Relaxed structures: In0.9375Ga0.0625As/In0.25Al0.75As0.25Sb0.75 on In0.875Al0.125As(001)

Each layer is strained to the substrate's lattice, and an alloy is one quasirandom cell.

Bulk In0.25Al0.75As0.25Sb0.75, strained in its (001) plane (12 Al, 4 As, 4 In and 12 Sb atoms), relaxed in r2SCAN+rVV10:
32
Lattice="8.5334 0 0 0 8.5334 0 0 0 12.4488" pbc="T T T"
Al 0.085 4.312 0.921
Al 4.188 4.308 0.886
In 4.38 8.507 0.853
In 8.397 8.504 0.917
As 2.167 4.373 2.327
Sb 6.373 4.28 2.407
Sb 2.156 8.446 2.464
As 6.347 8.525 2.584
Al 6.29 2.068 3.934
In 2.221 2.253 3.933
Al 2.247 6.28 3.936
Al 6.289 6.464 3.935
As 4.281 6.379 5.396
Sb 8.525 6.383 5.378
As 4.363 2.137 5.484
Sb 8.44 2.136 5.48
Al 4.317 4.279 6.793
Al 4.292 8.507 6.799
Al 8.496 4.292 6.974
Al 8.521 8.495 6.975
Sb 2.181 4.337 8.381
Sb 2.184 8.449 8.412
Sb 6.357 4.277 8.484
Sb 6.362 8.527 8.525
In 2.143 2.131 10.072
Al 6.389 2.176 10.08
Al 2.152 6.387 10.054
Al 6.388 6.364 10.075
Sb 0.001 6.32 11.627
Sb 4.27 6.312 11.625
Sb 4.347 2.233 11.73
Sb 8.454 2.226 11.74

A superlattice of the two layers (17 Al, 32 As, 1 Ga, 30 In and 16 Sb atoms), relaxed in r2SCAN:
96
Lattice="8.5334 0 0 0 8.5334 0 0 0 36.9291" pbc="T T T"
In 4.308 4.274 0.639
In 4.253 8.516 0.593
In 8.502 4.284 0.834
In 0.031 8.508 0.778
As 2.188 4.248 2.238
As 6.358 8.514 2.213
As 2.192 0.01 2.255
As 6.348 4.278 2.299
In 2.165 2.136 3.825
In 6.375 2.107 3.781
In 2.166 6.39 3.772
In 6.372 6.419 3.803
As 8.514 2.13 5.326
As 0.008 6.4 5.289
As 4.293 2.13 5.384
As 4.262 6.4 5.351
In 4.293 4.285 6.901
In 8.509 4.286 6.861
In 4.288 8.513 6.899
In 8.513 8.511 6.858
As 2.124 0.001 8.371
As 2.124 4.265 8.385
As 6.411 4.367 8.476
As 6.41 8.434 8.463
In 2.13 2.123 9.907
In 6.403 2.128 9.907
In 2.131 6.41 9.906
Ga 6.404 6.408 9.908
As 4.367 6.419 11.346
As 8.434 6.42 11.344
As 0 2.117 11.434
As 4.266 2.118 11.436
In 4.271 4.291 12.907
In 8.527 4.291 12.893
In 4.301 8.513 12.971
In 8.497 8.513 12.961
As 2.123 4.293 14.434
As 6.408 4.262 14.423
As 2.125 8.515 14.477
As 6.407 0.01 14.568
In 2.115 2.15 15.984
In 6.416 2.208 16.044
In 6.414 6.334 16.009
In 2.115 6.391 16.025
As 4.246 2.252 17.539
As 4.275 6.299 17.529
As 0.017 2.245 17.609
As 8.519 6.306 17.594
In 4.347 0.004 18.932
Al 4.184 4.285 18.949
In 8.426 0.002 19.04
Al 0.085 4.288 19.026
As 2.175 4.367 20.419
Sb 6.361 4.254 20.488
Sb 2.167 8.452 20.595
As 6.334 0.011 20.656
Al 6.283 2.067 22.035
In 2.226 2.27 22.043
Al 2.252 6.265 22.032
Al 6.283 6.461 21.995
As 4.29 6.377 23.486
Sb 8.516 6.381 23.457
As 4.364 2.137 23.594
Sb 8.437 2.136 23.579
Al 4.321 4.282 24.895
Al 4.293 8.502 24.898
Al 8.491 4.296 25.066
Al 8.519 8.49 25.065
Sb 2.178 4.339 26.477
Sb 2.18 8.445 26.507
Sb 6.359 4.277 26.587
Sb 6.364 8.525 26.621
In 2.143 2.129 28.171
Al 6.389 2.172 28.18
Al 2.151 6.387 28.153
Al 6.387 6.366 28.174
Sb -0.001 6.323 29.725
Sb 4.27 6.316 29.725
Sb 4.349 2.228 29.834
Sb 8.452 2.22 29.842
Al 4.193 4.311 31.433
In 4.379 8.504 31.417
Al 0.077 4.314 31.464
In 8.392 8.5 31.475
As 2.163 4.373 32.858
Sb 6.374 4.289 32.967
Sb 2.149 8.444 33.025
As 6.348 8.514 33.155
Al 6.292 2.07 34.488
In 2.217 2.265 34.479
Al 2.243 6.264 34.482
Al 6.293 6.459 34.529
Sb 0.017 6.367 35.944
As 4.254 6.368 35.935
As 4.358 2.151 36
Sb 8.439 2.155 36.018
